Relaxed point defects in Ga3LiMg3Te8 (P-4)

Each is one defect in a periodic cell, named by the atoms that it adds and removes. Nearby atoms may have rearranged, and its site needn't be the most stable one. Unless it was free, the lattice is the bulk crystal's, which may come from another functional.

Ga in place of one Te atom (Ga13Li4Mg12Te31, charge -3), relaxed in r2SCAN:
60
Lattice="-12.5684 0 0 0 -12.5684 0 -6.2842 -6.2842 12.2252" pbc="T T T"
Ga -6.39 -6.652 0.498
Te -11.134 -4.419 1.161
Te -11.064 -10.987 1.256
Te -1.518 -7.989 1.32
Te -4.601 -4.46 1.269
Te -7.776 -1.659 1.345
Te -1.674 -1.677 1.259
Te -4.951 -10.74 1.386
Te -8.738 -8.248 2.159
Mg -3.157 -12.407 2.833
Mg -3.181 -6.283 2.825
Ga -12.711 -3.132 2.842
Mg -9.44 -12.542 2.925
Ga -6.102 -3.076 2.857
Ga -12.284 -9.237 3.007
Ga -6.639 -9.507 3.117
Mg -9.858 -5.825 3.201
Ga -10.549 -8.089 4.28
Te -11.143 -14.228 4.419
Te -14.049 -10.871 4.389
Te -4.877 -7.921 4.425
Te -7.675 -4.55 4.404
Te -4.625 -14.165 4.461
Te -13.987 -4.777 4.479
Te -7.736 -11.258 4.755
Li -12.114 -6.427 5.751
Li -12.621 -12.526 6.039
Mg -3.118 -9.387 6.024
Mg -9.375 -3.115 6.032
Mg -9.419 -9.488 6.13
Li -6.328 -6.291 6.068
Mg -15.609 -3.183 6.08
Li -6.062 -12.721 6.221
Te -14.083 -7.726 7.615
Te -10.905 -4.806 7.634
Te -14.17 -14.056 7.732
Te -7.838 -14.107 7.692
Te -10.976 -11.104 7.746
Te -4.578 -11.056 7.722
Te -4.666 -4.77 7.695
Te -7.864 -7.802 7.774
Ga -9.461 -12.67 9.25
Ga -15.655 -6.264 9.205
Mg -12.448 -15.665 9.268
Ga -15.639 -12.512 9.348
Mg -12.65 -9.494 9.331
Mg -6.219 -9.456 9.311
Ga -9.415 -6.268 9.255
Mg -6.287 -15.726 9.354
Te -14.238 -17.25 10.804
Te -10.764 -14.182 10.849
Te -7.98 -11.068 10.778
Te -17.056 -7.843 10.813
Te -10.931 -7.767 10.835
Te -7.994 -17.347 10.905
Te -17.153 -14.08 10.888
Te -14.212 -11.097 10.958
Ga -12.601 -18.789 12.204
Ga -6.346 -12.576 12.202
Ga -6.272 -6.373 12.193

Ga in place of one Te atom (Ga13Li4Mg12Te31, charge +2, atomic moments summing to 0.6 μB), relaxed in r2SCAN:
60
Lattice="-12.5684 0 0 0 -12.5684 0 -6.2842 -6.2842 12.2252" pbc="T T T"
Ga -6.244 -6.347 0.039
Ga -0.102 -6.269 0.004
Ga -6.324 0 0.003
Ga -11.528 -10.162 0.714
Te -11.048 -4.597 1.242
Te -4.789 -10.849 1.287
Te -1.621 -7.979 1.32
Te -4.702 -4.624 1.322
Te -7.79 -1.807 1.282
Te -1.402 -1.522 1.255
Te -7.834 -7.996 1.365
Mg -3.091 -12.475 2.828
Ga -12.551 -3.132 2.825
Ga -6.275 -9.436 2.933
Mg -9.349 -6.169 2.873
Ga -6.191 -3.16 2.913
Ga -12.524 -9.132 2.986
Mg -3.198 -6.29 2.987
Mg -8.928 -13.027 3.343
Te -4.738 -14.117 4.414
Te -13.897 -10.893 4.374
Te -14.056 -4.608 4.408
Te -11.114 -14.211 4.475
Te -4.771 -7.994 4.536
Te -10.98 -7.76 4.52
Te -7.721 -4.605 4.505
Te -7.762 -10.898 4.552
Li -12.583 -12.573 6.127
Li -6.225 -12.562 6.13
Mg -15.64 -9.525 6.131
Li -6.293 -6.334 6.094
Li -12.649 -6.237 6.09
Mg -9.496 -3.195 6.142
Mg -3.153 -3.12 6.06
Mg -9.481 -9.433 6.179
Te -7.981 -13.999 7.661
Te -14.169 -7.791 7.73
Te -4.672 -4.795 7.672
Te -14.152 -14.148 7.775
Te -4.59 -11.182 7.841
Te -11.03 -11.069 7.772
Te -7.906 -7.793 7.76
Te -11.028 -4.829 7.773
Mg -6.406 -15.746 9.152
Ga -15.704 -6.265 9.219
Ga -15.595 -12.675 9.345
Ga -9.475 -12.55 9.287
Mg -6.268 -9.455 9.322
Ga -9.517 -6.372 9.259
Mg -12.577 -15.76 9.44
Mg -12.621 -9.439 9.385
Te -8.081 -17.299 10.79
Te -17.09 -7.805 10.845
Te -10.82 -14.132 10.922
Te -8.018 -11.01 10.876
Te -14.388 -17.329 10.964
Te -17.338 -14.282 10.974
Te -14.282 -11.123 10.979
Te -10.895 -7.844 10.952
Ga -6.246 -6.209 11.959

Ga in place of one Te atom (Ga13Li4Mg12Te31, charge +4, atomic moments summing to 0.6 μB), loosely relaxed in r2SCAN:
60
Lattice="-12.5684 0 0 0 -12.5684 0 -6.2842 -6.2842 12.2252" pbc="T T T"
Ga -6.074 -6.257 0.07
Te -7.56 -8.167 1.173
Te -1.799 -7.962 1.326
Mg -8.914 -3.936 1.283
Te -4.714 -10.919 1.399
Te -11.119 -10.846 1.416
Ga -10.229 -7.974 1.445
Te -4.65 -4.495 1.404
Te -1.508 -1.814 1.362
Te -7.668 -1.51 1.614
Te -11.299 -5.15 1.785
Ga -13.13 -9.756 2.642
Mg -3.197 -12.733 2.939
Ga -6.218 -9.515 3.04
Mg -9.534 -12.543 3.08
Mg -3.229 -6.25 3.081
Ga -12.684 -3.181 3.122
Ga -6.15 -3.157 3.141
Te -7.999 -4.738 4.041
Te -7.858 -10.891 4.547
Te -11.115 -14.257 4.567
Te -14.167 -11.034 4.577
Te -4.877 -7.91 4.584
Te -4.744 -14.216 4.703
Te -14.119 -4.706 4.683
Li -6.478 -6.179 5.954
Mg -9.332 -3.25 6.039
Li -12.6 -12.649 6.163
Li -6.319 -12.542 6.161
Mg -3.232 -9.432 6.198
Mg -15.722 -15.755 6.363
Li -12.611 -6.17 6.374
Mg -9.076 -9.667 6.628
Te -7.855 -14.142 7.746
Te -11.017 -11.146 7.791
Te -14.167 -7.862 7.787
Te -4.708 -4.947 7.809
Te -10.895 -4.739 7.831
Te -14.209 -14.019 7.91
Te -4.718 -11.077 7.872
Te -7.839 -7.64 7.871
Mg -6.337 -15.885 9.34
Ga -9.425 -12.674 9.262
Ga -15.699 -6.398 9.346
Mg -12.587 -15.723 9.429
Ga -15.737 -12.522 9.388
Mg -12.503 -9.385 9.393
Mg -6.274 -9.376 9.443
Ga -9.473 -6.262 9.403
Te -8.131 -10.986 10.85
Te -14.347 -17.357 10.929
Te -10.789 -14.16 10.942
Te -7.994 -17.36 11.035
Te -17.288 -14.052 10.96
Te -14.179 -11.06 11.016
Te -10.855 -7.824 11.005
Te -17.048 -7.949 11.069
Ga -12.554 -18.787 12.194
Ga -6.546 -12.539 12.162
Ga -6.3 -6.423 12.189

Ga in place of one Li atom (Ga13Li3Mg12Te32, charge +2), relaxed in r2SCAN:
60
Lattice="-12.5684 0 0 0 -12.5684 0 -6.2842 -6.2842 12.2252" pbc="T T T"
Ga -12.568 -6.287 0.004
Ga -6.287 -6.288 0.025
Ga -6.289 -0.003 0.005
Te -11.025 -10.881 1.308
Te -4.734 -10.861 1.313
Te -7.822 -7.993 1.326
Te -1.534 -8.025 1.317
Te -4.756 -4.574 1.319
Te -11.038 -4.539 1.312
Te -7.851 -1.708 1.317
Te -1.547 -1.688 1.312
Mg -3.195 -12.622 2.867
Mg -9.375 -12.512 2.875
Ga -12.488 -9.401 2.89
Ga -6.268 -9.423 2.911
Mg -9.424 -6.269 2.867
Mg -3.143 -6.292 2.865
Ga -12.651 -3.169 2.893
Ga -6.309 -3.149 2.908
Te -11.098 -14.159 4.546
Te -4.822 -14.196 4.469
Te -14.038 -10.979 4.54
Te -7.737 -10.954 4.481
Te -11.076 -7.886 4.472
Te -4.759 -7.923 4.463
Te -14.049 -4.696 4.478
Te -7.806 -4.647 4.475
Mg -9.396 -9.409 6.031
Mg -3.17 -3.176 6.029
Ga -12.567 -12.568 6.103
Li -6.276 -12.581 6.106
Li -12.56 -6.297 6.115
Li -6.28 -6.298 6.12
Mg -9.391 -15.75 6.201
Mg -15.745 -9.389 6.195
Te -14.149 -14.031 7.678
Te -10.994 -11.106 7.684
Te -4.699 -11.077 7.747
Te -7.932 -7.811 7.748
Te -14.19 -7.737 7.747
Te -10.956 -4.827 7.748
Te -4.653 -4.754 7.748
Te -7.875 -14.056 7.753
Ga -9.41 -12.655 9.327
Ga -15.734 -12.482 9.319
Mg -12.627 -9.376 9.35
Ga -15.724 -6.258 9.304
Ga -9.425 -6.304 9.306
Mg -12.511 -15.757 9.352
Mg -6.269 -15.713 9.36
Mg -6.302 -9.419 9.355
Te -14.272 -17.304 10.899
Te -7.997 -17.321 10.896
Te -17.105 -14.092 10.905
Te -10.869 -14.123 10.925
Te -14.263 -11.022 10.912
Te -8.026 -11.05 10.898
Te -17.138 -7.818 10.898
Te -10.865 -7.836 10.907
Ga -6.285 -6.287 12.192

Ga in place of one Mg atom (Ga13Li4Mg11Te32, charge -1), relaxed in r2SCAN:
60
Lattice="-12.5684 0 0 0 -12.5684 0 -6.2842 -6.2842 12.2252" pbc="T T T"
Ga -6.279 -12.495 0.001
Te -11.046 -10.856 1.349
Te -4.72 -10.827 1.315
Te -1.589 -7.956 1.342
Te -11.055 -4.6 1.253
Te -4.806 -4.565 1.269
Te -1.531 -1.711 1.311
Te -7.835 -1.63 1.325
Te -7.798 -8.03 1.36
Mg -3.142 -12.57 2.849
Mg -9.435 -6.285 2.824
Ga -12.598 -9.404 2.922
Mg -3.177 -6.22 2.9
Ga -12.543 -3.164 2.91
Ga -6.308 -3.118 2.887
Mg -9.42 -12.513 2.955
Ga -6.195 -9.401 2.968
Te -7.802 -4.653 4.435
Te -11.093 -14.171 4.473
Te -4.792 -14.192 4.451
Te -14.102 -10.924 4.466
Te -7.734 -10.892 4.5
Te -11.099 -7.859 4.452
Te -4.736 -7.856 4.548
Te -14.063 -4.667 4.495
Mg -9.438 -15.693 6.084
Li -12.665 -12.618 6.054
Li -6.29 -12.582 6.099
Mg -9.396 -9.344 6.07
Li -6.318 -6.274 6.102
Mg -3.145 -3.14 6.096
Mg -15.649 -9.387 6.208
Li -12.632 -6.352 6.188
Te -10.835 -11.22 7.439
Te -7.843 -14.138 7.721
Te -4.715 -11.058 7.742
Te -4.581 -4.886 7.702
Te -10.981 -4.745 7.723
Te -14.268 -14.019 7.764
Te -7.948 -7.703 7.781
Te -14.015 -7.966 7.938
Ga -9.415 -12.581 9.167
Mg -6.205 -15.8 9.26
Mg -12.605 -15.673 9.307
Ga -15.832 -12.582 9.345
Mg -6.314 -9.389 9.325
Ga -15.611 -6.377 9.281
Ga -9.436 -6.15 9.339
Ga -12.277 -9.798 9.619
Te -10.922 -14.019 10.832
Te -8.022 -11.053 10.834
Te -14.293 -17.297 10.883
Te -7.918 -17.232 10.898
Te -17.215 -14.185 10.907
Te -17.153 -7.814 10.9
Te -14.53 -11.09 11.028
Te -10.778 -7.644 10.979
Ga -6.287 -18.844 12.224
Ga -12.681 -12.558 12.203
Ga -6.333 -12.598 12.182

Ga in place of one Mg atom (Ga25Li8Mg23Te64, charge +1), relaxed in r2SCAN:
120
Lattice="0 12.5684 -12.2252 12.5684 0 -12.2252 -12.5684 0 -12.2252" pbc="T T T"
Te 1.485 10.93 -32.188
Li -0.002 12.552 -30.582
Te 1.619 7.771 -28.919
Te -1.618 11.081 -28.925
Te 4.68 11.067 -28.941
Ga -3.137 6.285 -27.376
Ga 3.15 6.284 -27.373
Ga 9.44 12.564 -27.366
Mg 0.003 3.139 -27.34
Mg -6.279 9.441 -27.341
Mg -0.005 9.417 -27.342
Mg 6.292 9.417 -27.327
Te 1.714 4.744 -25.771
Te -1.706 7.809 -25.756
Te 4.567 7.83 -25.762
Te -4.578 11.047 -25.755
Te 7.994 11.034 -25.769
Te 1.707 11.074 -25.824
Ga 0.018 6.279 -24.453
Te 1.548 1.696 -23.128
Te -1.491 4.586 -23.077
Te 4.733 4.588 -23.124
Te -4.772 7.984 -23.144
Te 1.544 7.974 -23.108
Te 7.812 7.986 -23.129
Te -7.828 10.88 -23.105
Te -1.513 10.87 -23.143
Te 4.748 10.869 -23.139
Te 11.04 10.866 -23.128
Mg -3.155 6.292 -21.557
Mg -3.127 12.566 -21.556
Mg 9.415 12.561 -21.568
Ga 0.004 3.075 -21.514
Mg 3.179 6.305 -21.537
Ga -6.288 9.422 -21.525
Ga 0.004 9.431 -21.526
Ga 6.29 9.441 -21.533
Mg -9.464 12.553 -21.539
Te -1.501 1.605 -19.958
Te -4.798 4.665 -19.982
Te 7.787 4.678 -19.958
Te -7.77 7.899 -19.974
Te -1.486 7.901 -19.975
Te 4.802 7.923 -19.962
Te 11.08 7.901 -19.969
Te -4.793 10.951 -19.977
Te 1.489 10.954 -19.977
Te 7.775 10.951 -19.97
Te 4.739 1.679 -19.886
Te 1.548 4.6 -19.891
Li 6.288 6.294 -18.354
Mg -3.164 3.143 -18.339
Ga 3.142 3.14 -18.342
Li -12.561 6.282 -18.336
Li -6.283 6.277 -18.337
Li -0.011 6.284 -18.317
Mg -9.427 9.405 -18.338
Mg -3.141 9.425 -18.334
Mg 3.145 9.448 -18.338
Mg 9.427 9.425 -18.341
Li -6.265 12.558 -18.313
Li 6.281 12.567 -18.336
Te 1.68 1.55 -16.786
Te 4.601 4.734 -16.786
Te -4.671 1.489 -16.698
Te 7.923 1.484 -16.712
Te -7.904 4.794 -16.704
Te -1.64 4.802 -16.713
Te 10.954 4.797 -16.699
Te -4.67 7.776 -16.704
Te 1.603 7.786 -16.718
Te 7.898 7.773 -16.699
Te -1.617 11.078 -16.705
Te 4.664 11.084 -16.694
Ga -3.148 0.004 -15.15
Ga 3.208 0.011 -15.164
Ga 3.074 6.277 -15.165
Ga -9.435 0.004 -15.147
Mg -6.289 3.148 -15.116
Mg 6.302 3.106 -15.135
Mg -0.019 3.181 -15.134
Ga -3.159 6.291 -15.141
Mg -0.009 9.438 -15.104
Te -1.695 1.55 -13.569
Te 7.98 4.736 -13.57
Te 4.578 7.779 -13.601
Te -7.998 1.542 -13.545
Te 10.862 1.543 -13.535
Te 4.582 1.558 -13.547
Te -4.578 4.742 -13.534
Te 1.702 4.728 -13.547
Te -1.709 7.819 -13.546
Te 1.718 11.023 -13.538
Ga -6.303 0.007 -12.225
Ga 0.007 0.02 -12.233
Ga 6.294 0 -12.221
Ga -6.285 6.294 -12.237
Ga -0.011 6.285 -12.22
Ga 6.277 6.265 -12.233
Ga -0.001 12.556 -12.239
Te 1.533 1.708 -10.903
Te 7.821 1.711 -10.91
Te -1.538 4.574 -10.91
Te 4.75 4.578 -10.903
Te 1.536 7.985 -10.915
Te -4.795 1.7 -10.849
Mg 3.147 0.006 -9.331
Ga 6.281 3.135 -9.302
Ga -6.293 3.208 -9.285
Ga 0.003 3.151 -9.302
Mg -3.131 6.295 -9.342
Mg 3.139 6.283 -9.331
Ga -0.005 9.412 -9.308
Te -1.482 1.62 -7.753
Te 4.796 1.62 -7.745
Te 1.492 4.665 -7.747
Li 0.003 0.002 -6.111
Mg -3.118 3.14 -6.113
Mg 3.142 3.141 -6.113
Te 1.618 1.492 -4.478

Li in place of one Mg atom (Ga24Li9Mg23Te64, charge -1), relaxed in r2SCAN:
120
Lattice="0 12.5684 -12.2252 12.5684 0 -12.2252 -12.5684 0 -12.2252" pbc="T T T"
Te 1.483 10.948 -32.193
Mg -3.14 9.429 -30.555
Te 1.616 7.777 -28.93
Te -1.633 11.078 -28.92
Te 4.668 11.066 -28.929
Ga -3.149 6.285 -27.366
Ga 3.141 6.29 -27.373
Ga 9.42 12.566 -27.374
Mg -0.003 3.143 -27.341
Mg -6.286 9.428 -27.336
Mg 0.002 9.445 -27.341
Mg 6.282 9.427 -27.349
Te 1.707 4.744 -25.771
Te -1.707 7.825 -25.771
Te 4.572 7.828 -25.77
Te -4.588 11.022 -25.769
Te 1.708 11.038 -25.775
Te 7.991 11.026 -25.769
Ga -0.001 6.285 -24.451
Te 1.523 1.698 -23.117
Te -1.53 4.587 -23.117
Te 4.756 4.592 -23.127
Te -4.756 7.975 -23.12
Te 1.531 7.981 -23.123
Te 7.814 7.985 -23.131
Te -7.816 10.877 -23.121
Te -1.532 10.861 -23.131
Te 4.748 10.868 -23.131
Te 11.034 10.873 -23.123
Ga -0.004 3.142 -21.503
Mg -3.145 6.283 -21.539
Mg 3.136 6.277 -21.546
Ga -6.285 9.427 -21.527
Ga -0.009 9.43 -21.531
Ga 6.281 9.426 -21.533
Te -1.499 1.622 -19.957
Te 4.791 1.629 -19.964
Te -4.792 4.652 -19.965
Te 1.496 4.658 -19.959
Te 7.775 4.667 -19.977
Te -7.78 7.899 -19.982
Te -1.482 7.903 -19.966
Te 4.793 7.907 -19.97
Te 11.073 7.908 -19.971
Te 1.495 10.945 -19.974
Te 7.772 10.943 -19.972
Te -4.788 10.953 -19.982
Li -6.28 0.002 -18.332
Li 0.014 0.007 -18.31
Mg 3.115 3.106 -18.291
Mg -3.12 3.173 -18.29
Li -6.281 6.285 -18.338
Li -0.017 6.265 -18.306
Li 6.276 6.274 -18.331
Mg -9.422 9.429 -18.341
Mg -3.148 9.421 -18.341
Mg 3.135 9.421 -18.33
Li -6.288 12.561 -18.338
Te -4.663 1.484 -16.7
Te 1.583 1.504 -16.678
Te 7.899 1.495 -16.7
Te -7.906 4.792 -16.699
Te -1.591 4.778 -16.676
Te 4.653 4.799 -16.701
Te 10.942 4.793 -16.703
Te -4.674 7.787 -16.705
Te 1.625 7.775 -16.694
Te 7.9 7.772 -16.703
Te -1.623 11.079 -16.706
Te 4.66 11.081 -16.702
Ga 3.102 0.017 -15.198
Ga -3.111 6.268 -15.199
Ga -9.426 0.003 -15.141
Ga -3.126 0.023 -15.109
Mg -6.268 3.14 -15.116
Li 0.001 3.139 -15.096
Mg 6.261 3.147 -15.117
Ga 3.119 6.263 -15.108
Mg -0.009 9.411 -15.117
Te 4.566 1.528 -13.563
Te -1.706 1.554 -13.557
Te 1.701 4.732 -13.555
Te -4.573 4.758 -13.562
Te -1.714 7.816 -13.552
Te -7.992 1.545 -13.543
Te 10.857 1.541 -13.547
Te 7.989 4.739 -13.543
Te 4.585 7.832 -13.545
Te 1.702 11.028 -13.546
Ga -0.036 0.015 -12.272
Ga 0.028 6.27 -12.273
Ga -6.279 0 -12.229
Ga 6.271 0.004 -12.247
Ga -6.278 6.281 -12.245
Ga 6.275 6.284 -12.23
Te -4.751 1.711 -10.91
Te 1.518 1.694 -10.914
Te 7.806 1.692 -10.903
Te -1.524 4.593 -10.913
Te 4.746 4.575 -10.911
Te 1.526 7.992 -10.907
Mg 3.133 6.286 -9.351
Mg -9.427 0.003 -9.315
Mg -3.136 0.003 -9.349
Mg 3.128 0.008 -9.343
Mg 9.426 0.008 -9.323
Ga -6.288 3.135 -9.302
Ga -0.001 3.144 -9.323
Ga 6.283 3.149 -9.303
Mg -3.132 6.281 -9.341
Ga 0.006 9.424 -9.305
Te -1.492 1.624 -7.753
Te 4.791 1.616 -7.751
Te 1.493 4.661 -7.754
Li 0 -0.001 -6.118
Mg -3.146 3.139 -6.119
Mg 3.144 3.143 -6.119
Li 0 6.28 -6.117
Te 1.621 1.493 -4.478
Ga -0.004 0 -0.001

Mg in place of one Ga atom (Ga23Li8Mg25Te64, charge -1), relaxed in r2SCAN:
120
Lattice="0 12.5684 -12.2252 12.5684 0 -12.2252 -12.5684 0 -12.2252" pbc="T T T"
Te 1.475 10.937 -32.215
Mg 3.124 9.439 -30.581
Li 0.002 12.564 -30.577
Te 1.62 7.782 -28.932
Te -1.625 11.073 -28.933
Te 4.652 11.075 -28.931
Ga -3.141 6.269 -27.369
Ga 3.132 6.283 -27.373
Ga -9.422 12.49 -27.388
Ga -3.144 12.562 -27.372
Mg -0.043 3.115 -27.348
Mg -6.303 9.428 -27.336
Mg -0.008 9.421 -27.343
Mg 6.289 9.437 -27.342
Te 1.696 4.736 -25.789
Te -1.708 7.817 -25.769
Te 4.578 7.823 -25.779
Te -4.578 11.025 -25.768
Te 1.705 11.03 -25.776
Te 7.992 11.061 -25.802
Ga 0 6.274 -24.454
Te 4.75 4.574 -23.151
Te 7.818 7.996 -23.151
Te 1.628 1.802 -23.09
Te -1.499 4.584 -23.095
Te -4.756 7.984 -23.121
Te 1.533 7.983 -23.13
Te 10.94 10.768 -23.093
Te -7.822 10.884 -23.111
Te -1.529 10.872 -23.124
Te 4.759 10.869 -23.129
Mg -3.133 6.282 -21.557
Mg 3.142 6.267 -21.561
Mg 9.456 12.525 -21.552
Mg 3.148 12.564 -21.554
Ga 0.081 3.146 -21.513
Ga -6.288 9.437 -21.528
Ga 0.007 9.426 -21.527
Ga 6.298 9.43 -21.529
Te -1.472 1.63 -19.985
Te -4.79 4.658 -19.97
Te 7.771 4.676 -19.998
Te -7.774 7.91 -19.967
Te -1.492 7.916 -19.969
Te 4.8 7.892 -19.995
Te -4.786 10.948 -19.971
Te 1.496 10.945 -19.969
Te 7.766 10.943 -19.951
Te 4.807 1.625 -19.948
Te 1.497 4.709 -19.92
Te 11.075 7.859 -19.921
Mg -3.123 3.129 -18.354
Li -6.268 0.011 -18.347
Mg 3.155 3.161 -18.331
Mg 9.41 3.154 -18.347
Li -12.551 6.268 -18.327
Li -6.281 6.282 -18.338
Li -0.013 6.296 -18.325
Li 6.287 6.282 -18.336
Mg -3.128 9.446 -18.324
Mg 3.16 9.414 -18.346
Mg 9.415 9.406 -18.333
Li -6.295 12.552 -18.346
Li 0.002 12.566 -18.322
Te 7.859 1.5 -16.755
Te 4.707 11.071 -16.756
Te -4.654 1.495 -16.705
Te 1.622 1.496 -16.709
Te -7.911 4.793 -16.709
Te -1.623 4.789 -16.706
Te 4.675 4.801 -16.679
Te 10.943 4.804 -16.726
Te -4.659 7.778 -16.708
Te 1.623 7.767 -16.724
Te 7.893 7.77 -16.678
Te -1.633 11.097 -16.688
Ga 9.42 0.084 -15.16
Ga 3.142 0.01 -15.148
Mg -6.291 3.135 -15.117
Mg 0.006 3.149 -15.119
Mg 6.302 3.144 -15.11
Ga -3.134 6.29 -15.147
Ga 3.139 6.301 -15.145
Mg 0.043 9.458 -15.12
Te -7.994 1.511 -13.578
Te -1.706 1.54 -13.551
Te 10.766 1.634 -13.586
Te -4.578 4.746 -13.555
Te -1.696 7.833 -13.564
Te 1.808 10.937 -13.584
Te 4.577 1.545 -13.543
Te 8.005 4.737 -13.522
Te 1.708 4.75 -13.546
Te 4.564 7.831 -13.523
Ga -6.294 0.002 -12.235
Ga 0 0.001 -12.232
Ga 6.293 0 -12.233
Ga -6.284 6.284 -12.226
Ga 0.001 6.294 -12.232
Ga 6.285 6.285 -12.242
Te -4.759 1.702 -10.905
Te 1.529 1.697 -10.899
Te 7.822 1.687 -10.886
Te -1.533 4.586 -10.907
Te 4.755 4.586 -10.897
Te 1.499 7.985 -10.874
Mg -9.454 0.048 -9.326
Mg -3.146 0.01 -9.33
Ga -6.298 3.14 -9.304
Ga -0.007 3.145 -9.302
Ga 6.288 3.135 -9.303
Mg -3.14 6.304 -9.337
Mg 3.135 6.292 -9.333
Ga -0.082 9.423 -9.291
Te -1.492 1.623 -7.742
Te 4.792 1.621 -7.744
Te 1.497 4.653 -7.748
Mg 3.132 3.124 -6.101
Te 1.632 1.477 -4.467
Mg 0.001 0 -0.002
